Relaxed point defects in SrSe (Fm-3m)

Each is one defect in a periodic cell, named by the atoms that it adds and removes. Nearby atoms may have rearranged, and its site needn't be the most stable one. Unless it was free, the lattice is the bulk crystal's, which may come from another functional.

One Sr vacancy (Se27Sr26, charge -1, atomic moments summing to 0.6 μB), relaxed in r2SCAN:
53
Lattice="9.4112 0 -9.4112 0 9.4112 -9.4112 9.4112 9.4112 0" pbc="T T T"
Se 12.553 12.549 -15.684
Se 15.681 15.682 -15.684
Se 9.408 9.41 -15.597
Se 9.413 6.273 -12.564
Se 6.271 9.411 -12.554
Sr 9.417 9.41 -12.552
Se 12.555 9.41 -12.555
Se 9.412 12.547 -12.562
Se 15.683 12.549 -12.553
Se 12.554 15.681 -12.556
Sr 9.414 3.101 -12.499
Sr 6.279 6.275 -12.547
Sr 12.546 6.275 -12.548
Sr 6.279 12.546 -12.547
Sr 12.547 12.545 -12.548
Sr 9.413 15.719 -12.5
Sr 6.328 3.102 -9.412
Sr 12.497 3.102 -9.415
Se 9.413 3.24 -9.413
Se 6.262 6.274 -9.413
Sr 9.412 6.268 -9.414
Se 12.561 6.274 -9.414
Se 3.229 9.41 -9.418
Sr 6.275 9.41 -9.409
Se 9.412 9.411 -9.413
Sr 12.549 9.41 -9.418
Se 15.595 9.41 -9.411
Se 6.264 12.546 -9.413
Se 12.562 12.546 -9.414
Sr 9.413 12.553 -9.413
Se 9.411 15.58 -9.416
Sr 6.327 15.718 -9.413
Sr 12.496 15.718 -9.415
Sr 6.317 -0.001 -6.317
Se 6.27 3.139 -6.272
Sr 9.411 3.102 -6.328
Se 3.141 6.272 -6.273
Sr 6.277 6.276 -6.279
Se 9.411 6.274 -6.266
Sr 12.545 6.275 -6.28
Sr 3.094 9.41 -6.32
Se 6.271 9.411 -6.273
Sr 9.407 9.411 -6.275
Se 12.552 9.41 -6.274
Sr 6.278 12.545 -6.278
Se 9.411 12.547 -6.265
Sr 12.545 12.546 -6.28
Sr 9.411 15.719 -6.33
Se 9.416 9.41 -3.23
Se 3.143 3.139 -3.144
Se 6.271 6.271 -3.143
Sr 6.32 9.41 -3.098
Sr 12.508 9.41 -3.1

Se in place of one Sr atom (Se28Sr26, charge +2), relaxed in r2SCAN:
54
Lattice="9.4112 0 -9.4112 0 9.4112 -9.4112 9.4112 9.4112 0" pbc="T T T"
Se 9.381 9.403 -16.014
Se 12.522 12.532 -15.703
Sr 15.658 12.55 -15.682
Sr 12.542 15.666 -15.685
Se 15.678 15.687 -15.702
Sr 18.806 15.677 -15.681
Sr 9.399 9.405 -12.553
Sr 12.545 12.548 -12.568
Sr 18.811 12.555 -12.562
Sr 15.663 15.668 -12.564
Se 9.4 6.277 -12.544
Se 6.273 9.406 -12.545
Se 12.53 9.405 -12.544
Se 9.399 12.535 -12.54
Se 15.684 12.528 -12.542
Se 12.526 15.684 -12.55
Se 9.394 2.791 -9.42
Se 6.272 6.275 -9.415
Sr 9.394 6.285 -9.42
Se 12.525 6.281 -9.42
Se 2.815 9.403 -9.433
Sr 6.255 9.405 -9.416
Se 9.381 9.399 -9.43
Sr 12.474 9.401 -9.428
Se 16.081 9.406 -9.405
Se 6.275 12.537 -9.416
Sr 9.391 12.501 -9.424
Se 12.519 12.526 -9.421
Sr 15.662 12.556 -9.415
Sr 12.546 15.678 -9.421
Se 9.397 16.053 -9.418
Se 6.267 3.123 -6.288
Sr 9.396 3.131 -6.273
Se 3.111 6.276 -6.292
Sr 6.248 6.259 -6.267
Se 9.396 6.28 -6.289
Sr 3.12 9.405 -6.285
Se 6.271 9.405 -6.282
Sr 9.386 9.401 -6.332
Se 12.517 9.403 -6.3
Sr 15.663 9.405 -6.262
Se 9.395 12.528 -6.296
Sr 12.543 12.55 -6.275
Sr 6.253 3.142 -3.151
Sr 3.137 6.261 -3.155
Sr 9.401 6.254 -3.154
Sr 6.249 9.405 -3.154
Se 3.116 3.125 -3.139
Se 6.276 6.283 -3.128
Sr 12.554 9.404 -3.15
Se 9.409 9.406 -2.747
Sr 3.131 3.129 -0.009
Sr 6.248 6.253 -0.003
Se 9.366 9.386 -0.028

Se in place of one Sr atom (Se28Sr26, charge -2), loosely relaxed in r2SCAN:
54
Lattice="9.4112 0 -9.4112 0 9.4112 -9.4112 9.4112 9.4112 0" pbc="T T T"
Sr 9.424 12.503 -15.71
Se 12.569 12.546 -15.664
Sr 12.552 15.691 -15.681
Se 15.695 15.676 -15.658
Sr 6.341 9.405 -15.575
Se 9.406 9.405 -15.556
Se 12.516 9.403 -12.551
Se 15.656 12.552 -12.578
Sr 6.291 6.245 -12.523
Se 9.412 6.24 -12.535
Sr 12.531 6.25 -12.532
Sr 3.202 9.406 -12.472
Se 6.303 9.403 -12.499
Sr 9.417 9.406 -12.54
Sr 6.291 12.562 -12.524
Se 9.412 12.572 -12.535
Sr 12.531 12.558 -12.528
Se 12.568 15.677 -12.539
Sr 9.396 3.025 -12.421
Sr 9.393 15.786 -12.42
Se 17.546 9.409 -10.571
Se 6.286 6.232 -9.406
Sr 3.117 6.304 -9.398
Sr 9.428 6.281 -9.39
Se 12.591 6.275 -9.406
Se 3.255 9.404 -9.406
Sr 6.269 9.403 -9.399
Se 9.392 9.403 -9.415
Sr 12.453 9.405 -9.411
Sr 15.826 12.415 -9.431
Sr 3.114 12.504 -9.398
Sr 9.431 12.524 -9.39
Se 12.595 12.534 -9.404
Se 6.287 12.575 -9.406
Sr 6.411 15.798 -9.431
Se 9.481 3.314 -9.348
Se 9.483 15.493 -9.347
Se 15.392 9.402 -9.124
Sr 3.051 9.404 -6.354
Sr 6.29 6.246 -6.291
Sr 0.014 6.307 -6.297
Se 3.157 6.263 -6.254
Se 6.269 9.403 -6.31
Sr 9.409 9.406 -6.339
Sr 12.554 12.529 -6.27
Sr 6.291 12.561 -6.29
Se 6.285 3.133 -6.247
Se 9.415 6.274 -6.231
Se 12.564 9.405 -6.25
Se 9.417 12.537 -6.229
Se 9.631 9.404 -3.382
Sr 6.172 9.404 -3.256
Se 6.241 6.256 -3.169
Se 3.158 3.134 -3.128

Se in place of one Sr atom (Se28Sr26, charge -4), relaxed in r2SCAN:
54
Lattice="9.4112 0 -9.4112 0 9.4112 -9.4112 9.4112 9.4112 0" pbc="T T T"
Se 10.276 10.271 -17.966
Se 12.587 12.589 -15.654
Se 15.642 15.64 -15.692
Sr 18.793 15.723 -15.736
Sr 15.725 18.79 -15.731
Se 9.193 9.187 -15.177
Se 9.426 6.262 -12.564
Sr 12.516 6.267 -12.56
Se 6.267 9.426 -12.564
Se 12.559 9.395 -12.583
Sr 6.27 12.513 -12.557
Sr 12.517 12.514 -12.591
Se 15.643 12.543 -12.599
Se 9.399 12.555 -12.58
Se 12.549 15.64 -12.6
Sr 6.298 6.293 -12.531
Sr 18.795 12.502 -12.513
Sr 12.51 18.791 -12.516
Sr 9.419 9.417 -12.392
Se 9.189 3.654 -9.638
Se 3.652 9.188 -9.638
Se 6.266 6.263 -9.403
Se 12.557 6.25 -9.433
Sr 9.422 6.436 -9.408
Sr 6.438 9.417 -9.41
Sr 12.582 9.394 -9.437
Se 15.563 9.389 -9.436
Se 12.543 12.543 -9.439
Sr 15.725 12.504 -9.447
Se 6.252 12.554 -9.429
Sr 9.398 12.581 -9.432
Se 9.389 15.563 -9.44
Sr 12.505 15.724 -9.449
Se 9.493 9.494 -9.336
Sr 9.41 2.856 -6.564
Sr 2.858 9.415 -6.56
Se 6.232 3.121 -6.292
Se 3.124 6.232 -6.294
Se 9.398 6.249 -6.272
Sr 12.516 6.238 -6.315
Sr 6.269 6.268 -6.315
Se 6.248 9.396 -6.271
Se 12.543 9.39 -6.286
Sr 6.237 12.514 -6.313
Se 9.39 12.542 -6.285
Sr 12.523 12.523 -6.306
Sr 9.393 9.393 -6.246
Se 9.394 9.389 -3.265
Se 3.125 3.121 -3.187
Se 6.253 6.249 -3.166
Sr 9.407 6.307 -3.11
Sr 6.315 9.402 -3.105
Sr 2.858 2.859 -0.007
Sr 6.309 6.307 -0.011

Se in place of one Sr atom (Se28Sr26, charge -3, atomic moments summing to 0.6 μB), relaxed in r2SCAN:
54
Lattice="9.4112 0 -9.4112 0 9.4112 -9.4112 9.4112 9.4112 0" pbc="T T T"
Se 10.467 9.875 -17.877
Sr 9.436 12.288 -15.932
Sr 18.798 15.779 -15.776
Se 12.579 12.577 -15.66
Se 15.641 15.663 -15.699
Se 9.163 9.311 -15.254
Se 9.404 6.271 -12.578
Sr 12.514 6.26 -12.553
Se 6.262 9.421 -12.567
Se 12.552 9.4 -12.573
Sr 6.265 12.52 -12.559
Sr 12.514 12.539 -12.573
Se 9.398 12.554 -12.597
Se 15.645 12.555 -12.591
Se 12.534 15.662 -12.596
Sr 6.273 6.299 -12.548
Sr 18.788 12.514 -12.533
Sr 9.406 9.42 -12.421
Se 3.607 9.297 -9.678
Se 9.253 3.481 -9.56
Se 9.365 15.55 -9.458
Se 12.539 6.231 -9.434
Se 6.249 6.273 -9.419
Sr 9.402 6.36 -9.425
Sr 6.43 9.424 -9.416
Sr 12.571 9.399 -9.439
Se 15.569 9.409 -9.424
Se 9.477 9.453 -9.361
Sr 2.899 12.286 -9.398
Sr 15.697 12.518 -9.446
Se 6.235 12.554 -9.426
Sr 9.39 12.567 -9.44
Se 12.532 12.568 -9.436
Sr 12.457 15.777 -9.437
Sr 3.035 9.397 -6.38
Se 6.241 3.132 -6.299
Se 9.393 6.232 -6.288
Sr 12.509 6.244 -6.317
Se 3.127 6.251 -6.287
Sr 6.273 6.26 -6.312
Se 6.258 9.402 -6.273
Sr 9.391 9.399 -6.262
Se 12.523 9.402 -6.307
Sr 15.661 9.398 -6.32
Sr 6.253 12.541 -6.31
Sr 12.519 12.545 -6.308
Se 9.39 12.567 -6.293
Se 9.401 9.407 -3.267
Se 3.113 3.13 -3.175
Se 6.243 6.259 -3.17
Sr 12.503 9.397 -3.175
Sr 9.394 6.31 -3.12
Sr 6.326 9.41 -3.089
Sr 6.295 6.311 -0.018

Sr in place of one Se atom (Se26Sr28, charge +2), loosely relaxed in r2SCAN:
54
Lattice="9.4112 0 -9.4112 0 9.4112 -9.4112 9.4112 9.4112 0" pbc="T T T"
Sr 15.721 15.718 -18.805
Sr 11.637 11.631 -16.6
Se 9.573 9.566 -15.662
Sr 15.683 12.576 -15.655
Sr 12.578 15.685 -15.657
Se 15.712 15.71 -15.671
Sr 18.806 15.668 -15.671
Sr 15.668 18.807 -15.67
Sr 12.581 12.577 -12.551
Sr 18.806 12.563 -12.568
Sr 12.565 18.806 -12.564
Sr 6.289 6.29 -12.533
Se 9.43 6.283 -12.537
Sr 12.548 6.275 -12.547
Se 6.287 9.425 -12.537
Sr 9.431 9.431 -12.504
Se 12.574 9.405 -12.525
Sr 15.722 9.427 -12.512
Sr 6.274 12.546 -12.549
Se 9.403 12.571 -12.525
Se 15.712 12.561 -12.523
Sr 9.429 15.719 -12.513
Se 12.563 15.71 -12.524
Se 12.547 12.551 -9.473
Se 6.287 6.283 -9.393
Sr 9.43 6.322 -9.394
Se 12.571 6.297 -9.416
Sr 6.319 9.431 -9.392
Se 9.432 9.431 -9.391
Sr 12.561 9.42 -9.403
Se 15.715 9.443 -9.38
Se 6.297 12.571 -9.42
Sr 9.42 12.561 -9.402
Sr 15.665 12.563 -9.429
Se 9.443 15.714 -9.379
Sr 12.564 15.67 -9.429
Se 3.161 9.566 -9.252
Se 9.576 3.16 -9.248
Sr 12.44 12.439 -6.385
Se 6.072 3.123 -6.286
Se 3.125 6.071 -6.286
Sr 6.275 6.275 -6.275
Se 9.407 6.298 -6.252
Se 12.551 9.349 -6.271
Sr 9.419 9.421 -6.262
Se 9.35 12.551 -6.275
Se 6.298 9.405 -6.249
Sr 8.9 3.339 -6.078
Sr 3.341 8.897 -6.071
Se 3.126 3.123 -3.341
Se 6.274 6.275 -3.137
Se 9.443 9.444 -3.109
Sr 3.335 3.34 -0.512
Sr 9.395 9.392 -0.018

Sr in place of one Se atom (Se26Sr28, charge +4), loosely relaxed in r2SCAN:
54
Lattice="9.4112 0 -9.4112 0 9.4112 -9.4112 9.4112 9.4112 0" pbc="T T T"
Sr 15.734 15.733 -18.804
Sr 11.556 11.553 -16.683
Sr 9.412 6.26 -15.661
Sr 6.26 9.412 -15.662
Se 9.619 9.62 -15.668
Se 15.675 15.674 -15.664
Sr 9.412 3.163 -12.563
Sr 3.165 9.409 -12.564
Se 12.581 9.484 -12.568
Se 9.482 12.578 -12.571
Se 15.671 12.572 -12.563
Se 12.575 15.672 -12.562
Sr 6.31 6.309 -12.516
Se 9.451 6.294 -12.531
Sr 12.563 6.29 -12.531
Se 6.294 9.448 -12.533
Sr 9.433 9.433 -12.483
Sr 15.735 9.432 -12.501
Sr 6.294 12.56 -12.536
Sr 9.434 15.731 -12.504
Sr 12.585 12.588 -12.31
Sr 6.261 3.163 -9.412
Sr 3.166 6.26 -9.414
Se 6.296 6.293 -9.375
Sr 9.435 6.339 -9.392
Sr 6.343 9.432 -9.394
Se 9.45 9.448 -9.375
Sr 12.573 9.42 -9.4
Se 15.709 9.456 -9.368
Sr 9.423 12.571 -9.404
Se 12.559 12.556 -9.392
Se 9.458 15.708 -9.368
Se 12.581 6.252 -9.339
Se 6.255 12.578 -9.345
Se 9.62 3.152 -9.205
Se 3.158 9.618 -9.208
Sr 12.47 12.465 -6.358
Se 6.061 3.137 -6.276
Se 3.141 6.059 -6.275
Sr 6.296 6.289 -6.263
Sr 9.425 9.419 -6.253
Se 12.559 9.433 -6.266
Se 9.436 12.556 -6.267
Se 9.487 6.25 -6.246
Sr 12.588 6.516 -6.237
Se 6.255 9.483 -6.246
Sr 6.518 12.588 -6.239
Sr 8.838 3.339 -6.075
Sr 3.341 8.841 -6.071
Se 3.139 3.137 -3.354
Se 6.28 6.28 -3.134
Se 9.457 9.455 -3.116
Sr 3.339 3.34 -0.573
Sr 9.351 9.351 -0.063

Sr in place of one Se atom (Se26Sr28, charge -2), relaxed in r2SCAN:
54
Lattice="9.4112 0 -9.4112 0 9.4112 -9.4112 9.4112 9.4112 0" pbc="T T T"
Sr 15.668 15.686 -18.803
Sr 9.412 6.29 -15.688
Se 9.404 9.41 -15.695
Sr 12.541 12.498 -15.719
Se 15.707 15.698 -15.678
Sr 15.69 18.808 -15.683
Sr 9.434 9.415 -12.567
Se 9.421 12.55 -12.559
Se 15.672 12.548 -12.567
Sr 9.434 15.686 -12.567
Sr 15.671 15.69 -12.564
Se 9.413 6.266 -12.548
Sr 12.553 6.29 -12.547
Se 6.28 9.42 -12.544
Se 12.56 9.407 -12.537
Sr 6.278 12.55 -12.545
Se 12.559 15.702 -12.528
Sr 12.553 18.81 -12.546
Sr 12.558 12.559 -12.308
Sr 6.278 3.138 -9.414
Se 9.439 3.137 -9.387
Sr 3.137 6.291 -9.415
Se 6.277 6.266 -9.411
Sr 9.43 6.279 -9.396
Se 12.544 6.284 -9.429
Sr 0.016 9.41 -9.398
Se 3.13 9.412 -9.421
Sr 6.257 9.416 -9.391
Se 9.409 9.419 -9.415
Sr 12.549 9.397 -9.415
Se 15.689 9.423 -9.411
Se 6.264 12.55 -9.399
Sr 9.41 12.55 -9.415
Se 12.542 12.549 -9.351
Se 9.409 15.682 -9.415
Se 6.205 3.138 -6.266
Sr 9.15 3.146 -6.276
Se 3.14 6.21 -6.274
Sr 6.278 6.29 -6.272
Se 9.397 6.284 -6.281
Sr 12.552 6.47 -6.273
Sr 3.141 9.176 -6.272
Se 6.287 9.41 -6.265
Sr 9.412 9.398 -6.276
Se 12.551 9.456 -6.275
Se 9.481 12.549 -6.284
Sr 12.549 12.542 -6.28
Sr 6.534 12.558 -6.264
Se 3.148 3.139 -3.213
Sr 0.003 3.138 -3.136
Se 6.281 6.269 -3.133
Sr 6.264 9.409 -3.148
Se 9.414 9.424 -3.136
Sr 3.136 3.147 -0.271

Sr in place of one Se atom (Se26Sr28, charge +3, atomic moments summing to 0.2 μB), loosely relaxed in r2SCAN:
54
Lattice="9.4112 0 -9.4112 0 9.4112 -9.4112 9.4112 9.4112 0" pbc="T T T"
Sr 15.738 15.735 -18.8
Sr 11.564 11.556 -16.675
Sr 9.409 6.263 -15.658
Sr 6.264 9.407 -15.658
Se 9.598 9.595 -15.654
Se 15.703 15.7 -15.662
Sr 9.408 3.167 -12.562
Sr 3.168 9.407 -12.561
Sr 6.309 6.308 -12.517
Se 9.449 6.296 -12.527
Sr 12.562 6.289 -12.534
Se 6.298 9.445 -12.528
Sr 9.439 9.439 -12.484
Se 12.586 9.446 -12.536
Sr 15.738 9.435 -12.499
Sr 6.29 12.559 -12.536
Se 9.445 12.584 -12.537
Sr 12.589 12.587 -12.462
Se 15.702 12.573 -12.536
Sr 9.437 15.735 -12.5
Se 12.575 15.7 -12.534
Sr 6.263 3.167 -9.418
Sr 3.168 6.263 -9.417
Se 6.299 6.297 -9.377
Sr 9.44 6.341 -9.387
Se 12.585 6.287 -9.377
Sr 6.342 9.439 -9.387
Se 9.45 9.448 -9.376
Sr 12.575 9.426 -9.398
Se 15.718 9.457 -9.368
Se 6.289 12.584 -9.382
Sr 9.428 12.573 -9.397
Se 12.559 12.559 -9.444
Se 9.459 15.717 -9.367
Se 9.601 3.169 -9.225
Se 3.172 9.595 -9.229
Sr 12.458 12.457 -6.367
Se 6.08 3.138 -6.275
Se 3.14 6.077 -6.274
Sr 6.292 6.289 -6.264
Sr 9.428 9.426 -6.251
Se 12.56 9.38 -6.265
Se 9.382 12.559 -6.266
Se 9.449 6.286 -6.241
Sr 12.59 6.364 -6.237
Se 6.289 9.446 -6.24
Sr 6.365 12.587 -6.237
Sr 8.888 3.356 -6.06
Sr 3.36 8.884 -6.054
Se 3.139 3.138 -3.334
Se 6.283 6.283 -3.131
Se 9.458 9.457 -3.108
Sr 3.355 3.357 -0.527
Sr 9.37 9.369 -0.044

Sr in place of one Se atom (Se26Sr28, charge -1, atomic moments summing to 0.9 μB), loosely relaxed in r2SCAN:
54
Lattice="9.4112 0 -9.4112 0 9.4112 -9.4112 9.4112 9.4112 0" pbc="T T T"
Sr 15.731 15.735 -18.803
Sr 11.666 11.55 -16.581
Sr 9.414 6.29 -15.66
Sr 6.29 9.408 -15.662
Se 9.512 9.499 -15.666
Sr 15.65 12.531 -15.657
Se 15.715 15.705 -15.668
Sr 12.576 12.528 -12.597
Sr 9.415 3.166 -12.533
Sr 6.294 6.298 -12.533
Se 9.437 6.299 -12.519
Sr 3.165 9.409 -12.537
Se 6.303 9.44 -12.524
Sr 15.725 9.43 -12.511
Sr 9.465 9.46 -12.528
Se 9.397 12.606 -12.502
Se 15.726 12.567 -12.511
Sr 9.433 15.735 -12.504
Se 12.569 15.707 -12.524
Se 12.592 9.368 -12.45
Se 12.612 6.383 -9.463
Se 12.566 12.575 -9.451
Sr 6.292 3.164 -9.412
Sr 3.165 6.286 -9.413
Se 6.308 6.298 -9.389
Sr 9.469 6.296 -9.361
Se 9.431 9.436 -9.394
Sr 18.819 9.416 -9.415
Sr 6.303 9.457 -9.365
Sr 12.572 9.454 -9.38
Se 15.721 9.456 -9.374
Se 6.319 12.598 -9.424
Sr 9.434 12.576 -9.392
Se 9.45 15.72 -9.376
Se 9.508 3.145 -9.319
Se 3.163 9.501 -9.315
Se 6.143 3.135 -6.271
Se 3.145 6.112 -6.27
Sr 12.529 6.23 -6.3
Sr 6.27 6.283 -6.258
Se 12.573 9.375 -6.251
Sr 9.444 9.454 -6.254
Sr 12.486 12.48 -6.343
Se 9.377 12.577 -6.26
Se 9.365 6.379 -6.215
Se 6.367 9.371 -6.236
Sr 9.047 3.381 -6.117
Sr 3.358 9.012 -6.04
Se 3.142 3.137 -3.279
Sr 6.282 3.157 -3.13
Sr 3.154 6.284 -3.143
Se 6.289 6.286 -3.123
Se 9.451 9.456 -3.105
Sr 3.291 3.388 -0.375

One Se vacancy (Se63Sr64, charge +2), relaxed in r2SCAN:
127
Lattice="-12.5483 0 12.5483 0 12.5483 12.5483 -12.5483 12.5483 0" pbc="T T T"
Sr -6.275 6.274 0
Se -3.209 3.137 3.137
Sr -0.262 3.137 3.137
Se -6.275 6.273 3.137
Sr -3.158 6.291 3.137
Se -9.411 9.339 3.137
Sr -6.257 9.391 3.137
Sr -9.411 12.287 3.137
Se -12.496 12.601 3.137
Se -9.411 12.601 6.222
Se -12.496 15.686 6.222
Sr -6.274 0.001 6.273
Se -6.275 3.137 6.273
Sr -3.158 3.137 6.291
Sr -12.547 6.274 6.273
Se -9.411 6.273 6.273
Sr -6.274 6.274 6.273
Se -3.132 6.269 6.268
Sr -0.007 6.281 6.281
Sr -15.685 9.411 6.281
Se -12.542 9.417 6.268
Sr -9.411 9.391 6.291
Se -6.28 9.417 6.268
Sr -3.137 9.411 6.281
Sr -12.555 12.542 6.281
Sr -6.267 12.541 6.281
Se -15.68 12.554 6.268
Sr -9.411 15.686 6.536
Se -9.411 3.137 9.339
Sr -6.257 3.137 9.39
Sr -15.685 6.281 9.411
Se -12.542 6.269 9.416
Sr -9.411 6.291 9.39
Se -6.28 6.269 9.416
Sr -3.137 6.281 9.411
Sr -18.816 9.411 9.411
Se -15.685 9.411 9.411
Sr -12.555 9.411 9.411
Se -9.411 9.411 9.411
Sr -6.267 9.411 9.411
Se -3.137 9.411 9.411
Sr -0.007 9.411 9.411
Sr -15.685 12.542 9.411
Sr -9.411 12.532 9.432
Sr -3.137 12.542 9.411
Se -18.828 12.554 9.416
Se -12.542 12.554 9.406
Se -6.28 12.554 9.406
Se -15.685 15.686 9.411
Sr -12.565 15.686 9.432
Sr -6.257 15.686 9.432
Se -12.542 18.817 9.406
Sr -9.411 18.839 9.432
Se -9.411 15.686 9.483
Sr -9.411 3.137 12.287
Sr -12.555 6.281 12.541
Sr -6.267 6.281 12.541
Sr -15.685 9.411 12.541
Sr -9.411 9.432 12.531
Sr -3.137 9.411 12.541
Sr -18.815 12.542 12.541
Sr -12.548 12.549 12.549
Se -9.411 12.55 12.55
Sr -6.275 12.549 12.549
Sr -0.007 12.541 12.541
Sr -15.664 15.686 12.531
Se -12.547 15.686 12.549
Se -6.275 15.685 12.55
Sr -3.158 15.686 12.531
Sr -12.548 18.822 12.549
Se -9.411 18.821 12.55
Sr -9.411 21.939 12.531
Se -12.496 3.137 12.601
Se -9.411 6.222 12.601
Se -15.68 6.269 12.554
Se -18.828 9.417 12.554
Se -12.543 9.406 12.554
Se -6.28 9.406 12.554
Se -21.96 12.601 12.601
Se -15.691 12.554 12.554
Se -3.132 12.554 12.554
Se -18.874 15.686 12.6
Sr -9.411 15.686 12.577
Se -15.69 18.817 12.554
Se -12.543 21.965 12.554
Se -12.495 6.222 15.685
Sr -9.411 6.536 15.685
Se -15.685 9.411 15.685
Sr -12.565 9.432 15.685
Sr -6.257 9.432 15.685
Se -9.411 9.484 15.685
Sr -15.665 12.532 15.685
Se -12.547 12.55 15.685
Se -6.275 12.55 15.685
Sr -3.158 12.532 15.685
Se -18.875 12.601 15.685
Sr -9.411 12.577 15.685
Sr -18.561 15.686 15.685
Se -15.613 15.686 15.685
Sr -12.519 15.686 15.685
Se -9.411 15.686 15.685
Sr -6.303 15.686 15.685
Se -18.875 18.77 15.685
Sr -15.665 18.84 15.685
Se -12.547 18.821 15.685
Sr -9.411 18.794 15.685
Sr -12.565 21.939 15.685
Se -15.685 21.96 15.685
Se -12.542 9.406 18.816
Sr -9.411 9.432 18.839
Sr -12.548 12.549 18.822
Se -9.411 12.55 18.821
Se -15.69 12.554 18.816
Se -18.875 15.686 18.77
Sr -15.664 15.686 18.839
Se -12.547 15.686 18.821
Sr -9.411 15.685 18.794
Se -21.959 18.77 18.77
Sr -18.815 18.83 18.829
Se -15.69 18.817 18.816
Se -18.828 21.955 18.817
Sr -9.411 12.532 21.939
Sr -12.565 15.686 21.938
Se -12.543 12.554 21.964
Se -15.685 15.686 21.959
Se -18.828 18.817 21.954
Se -21.959 21.96 21.959

One Sr vacancy (Se64Sr63, charge -2), relaxed in r2SCAN:
127
Lattice="-12.5483 0 12.5483 0 12.5483 12.5483 -12.5483 12.5483 0" pbc="T T T"
Sr -3.068 3.068 0.001
Sr -6.274 6.274 0
Sr -9.48 9.48 -0.001
Sr -3.069 0 3.069
Se -3.147 3.146 3.146
Sr -0.001 3.068 3.068
Se -6.275 6.274 3.141
Se -9.403 9.402 3.146
Sr -12.549 9.48 3.068
Sr -9.481 12.548 3.068
Se -12.549 12.548 3.264
Sr -6.274 0 6.274
Se -6.274 3.141 6.274
Sr -12.548 6.274 6.274
Se -9.408 6.274 6.274
Sr -6.274 6.275 6.274
Se -3.141 6.274 6.274
Sr 0 6.274 6.274
Sr -15.677 9.419 6.27
Se -12.548 9.399 6.278
Sr -9.42 9.42 6.269
Se -6.274 9.408 6.274
Se -15.698 12.548 6.278
Sr -12.549 12.548 6.282
Se -9.4 12.548 6.277
Sr -6.274 12.548 6.274
Sr -15.677 15.677 6.27
Se -12.548 15.697 6.278
Sr -9.42 15.677 6.269
Se -9.402 3.146 9.402
Sr -15.677 6.27 9.42
Se -12.548 6.277 9.399
Sr -9.419 6.27 9.419
Se -6.274 6.274 9.407
Sr -18.827 9.419 9.419
Se -15.683 9.414 9.414
Sr -12.548 9.405 9.405
Se -9.413 9.414 9.413
Sr -6.269 9.42 9.419
Se -3.146 9.402 9.403
Se -18.819 12.548 9.399
Sr -15.692 12.548 9.405
Se -12.548 12.548 9.428
Sr -9.405 12.548 9.405
Se -6.278 12.548 9.399
Sr -18.827 15.677 9.419
Se -15.683 15.683 9.414
Sr -12.548 15.692 9.405
Se -9.413 15.683 9.413
Sr -6.269 15.677 9.419
Sr -15.677 18.827 9.42
Se -12.548 18.819 9.399
Sr -9.419 18.827 9.419
Sr -9.479 0 9.479
Sr -12.548 3.068 9.48
Sr 0 9.48 9.48
Sr -3.068 12.549 9.481
Sr -9.48 3.068 12.548
Se -12.548 3.264 12.548
Se -15.697 6.278 12.549
Sr -12.548 6.283 12.548
Se -9.399 6.278 12.548
Sr -6.274 6.274 12.548
Se -18.819 9.399 12.548
Sr -15.692 9.405 12.548
Se -12.549 9.428 12.548
Sr -9.405 9.405 12.548
Se -6.278 9.399 12.548
Sr -3.068 9.48 12.549
Se -21.832 12.548 12.548
Sr -18.814 12.548 12.548
Se -15.669 12.548 12.549
Sr -12.549 12.548 12.548
Se -9.428 12.548 12.548
Sr -6.283 12.548 12.548
Se -3.264 12.548 12.549
Se -18.819 15.697 12.548
Sr -15.692 15.692 12.548
Se -12.548 15.669 12.548
Sr -9.405 15.692 12.548
Se -6.278 15.697 12.548
Se -15.697 18.819 12.549
Sr -12.548 18.814 12.548
Se -9.399 18.819 12.548
Se -12.548 21.832 12.548
Sr -15.678 6.269 15.677
Se -12.549 6.277 15.697
Sr -9.42 6.27 15.677
Sr -18.827 9.42 15.677
Se -15.683 9.413 15.683
Sr -12.549 9.405 15.691
Se -9.414 9.414 15.683
Sr -6.27 9.419 15.677
Se -18.819 12.548 15.697
Sr -15.692 12.548 15.692
Se -12.549 12.548 15.669
Sr -9.405 12.548 15.691
Se -6.278 12.548 15.697
Se -21.951 15.694 15.694
Sr -18.827 15.677 15.677
Se -15.683 15.683 15.683
Sr -12.549 15.692 15.692
Se -9.414 15.683 15.683
Sr -6.27 15.677 15.677
Se -18.823 18.822 15.689
Sr -15.678 18.827 15.677
Se -12.549 18.819 15.697
Sr -9.42 18.827 15.677
Se -15.695 21.95 15.695
Sr -15.677 9.42 18.827
Se -12.549 9.399 18.819
Sr -9.42 9.419 18.827
Se -15.697 12.548 18.819
Sr -12.548 12.548 18.814
Se -9.399 12.548 18.819
Se -18.823 15.689 18.822
Sr -15.677 15.677 18.827
Se -12.549 15.697 18.819
Sr -9.42 15.677 18.827
Se -21.956 18.823 18.822
Sr -18.823 18.822 18.822
Se -15.689 18.822 18.823
Se -18.823 21.956 18.822
Se -12.548 12.548 21.832
Se -21.95 21.951 21.95
Se -15.694 15.695 21.951
Se -18.822 18.823 21.955
